Relaxed surfaces of NiGaGe (F-43m)

Miller indices refer to the conventional cell with roughly a = 5.7 Å. A slab's termination, or an adsorbate's site, needn't be the most stable one. Unless it was free, the lattice is the bulk crystal's, which may come from another functional.

A (111) slab (3 Ga, 3 Ge and 3 Ni atoms), relaxed in RPBE with the first 5 atoms held:
9
Lattice="4.079 0 0 -2.0395 3.5325 0 0 0 22.3062" pbc="T T F"
Ga 2.039 1.178 5.756
Ni 0 0 6.592
Ge 0 2.355 7.377
Ga 0 0 9.07
Ni 0 2.355 9.903
Ge 2.039 1.178 10.792
Ga 0 2.355 12.453
Ni 2.039 1.178 13.271
Ge 0 0 14.016

A (111) slab with CO added as an adsorbate (1 C, 9 Ga, 9 Ge, 9 Ni and 1 O atoms), relaxed in RPBE with the first 15 atoms held:
29
Lattice="0 7.065 0 -6.1185 3.5325 0 0 0 22.3062" pbc="T T F"
Ge 0 0 5.823
Ge -2.039 3.533 5.823
Ge -4.079 7.065 5.823
Ni -2.039 1.178 6.574
Ni -4.079 4.71 6.574
Ni 0 4.71 6.574
Ga -4.079 2.355 7.372
Ga 0 2.355 7.372
Ga -2.039 5.888 7.372
Ge -2.039 1.178 9.07
Ge -4.079 4.71 9.07
Ge 0 4.71 9.07
Ni -4.079 2.355 9.903
Ni 0 2.355 9.903
Ni -2.039 5.888 9.903
Ga -2.04 3.532 10.701
Ga -4.079 7.065 10.702
Ga 0 0 10.765
Ge -4.133 2.387 12.39
Ge -6.117 5.824 12.39
Ge -1.983 5.919 12.39
Ni -2.039 3.532 13.18
Ni -4.077 7.065 13.18
Ni -6.118 3.533 13.648
Ga -2.154 1.244 13.981
Ga -3.963 4.777 13.978
Ga -6.118 8.11 13.976
C -6.115 3.53 15.425
O -6.114 10.594 16.591

A (111) slab with CO added as an adsorbate (1 C, 9 Ga, 9 Ge, 9 Ni and 1 O atoms), relaxed in RPBE with the first 15 atoms held:
29
Lattice="0 7.065 0 -6.1185 3.5325 0 0 0 22.3062" pbc="T T F"
Ga -2.039 1.178 5.756
Ga -4.079 4.71 5.756
Ga 0 4.71 5.756
Ni 0 0 6.592
Ni -2.039 3.533 6.592
Ni -4.079 7.065 6.592
Ge -4.079 2.355 7.377
Ge 0 2.355 7.377
Ge -2.039 5.888 7.377
Ga 0 0 9.07
Ga -2.039 3.533 9.07
Ga -4.079 7.065 9.07
Ni -4.079 2.355 9.903
Ni 0 2.355 9.903
Ni -2.039 5.888 9.903
Ge -4.079 4.71 10.61
Ge -2.039 1.177 10.706
Ge 0 4.71 10.706
Ga -4.078 2.518 12.413
Ga -5.977 5.805 12.412
Ga -2.18 5.806 12.412
Ni -2.039 1.177 13.182
Ni 0.001 4.71 13.18
Ge -1.927 3.468 13.922
Ni -4.079 4.71 13.888
Ge -0.112 6.999 13.924
Ge -4.079 7.195 13.923
C -4.08 4.714 15.663
O -4.08 4.716 16.823

A (111) slab (9 Ga, 9 Ge and 9 Ni atoms), relaxed in RPBE with the first 15 atoms held:
27
Lattice="0 7.065 0 -6.1185 3.5325 0 0 0 22.3062" pbc="T T F"
Ge 0 0 5.823
Ge -2.039 3.533 5.823
Ge -4.079 7.065 5.823
Ni -2.039 1.178 6.574
Ni -4.079 4.71 6.574
Ni 0 4.71 6.574
Ga -4.079 2.355 7.372
Ga 0 2.355 7.372
Ga -2.039 5.888 7.372
Ge -2.039 1.178 9.07
Ge -4.079 4.71 9.07
Ge 0 4.71 9.07
Ni -4.079 2.355 9.903
Ni 0 2.355 9.903
Ni -2.039 5.888 9.903
Ga -0.002 0.001 10.674
Ga -2.041 3.533 10.683
Ga -4.08 7.066 10.683
Ge -4.076 2.354 12.427
Ge -6.114 5.885 12.427
Ge -2.035 5.886 12.427
Ni -6.114 3.531 13.178
Ni -2.035 3.531 13.179
Ni -4.074 7.063 13.179
Ga -2.036 1.176 13.976
Ga -4.074 4.709 13.977
Ga -6.114 8.241 13.975
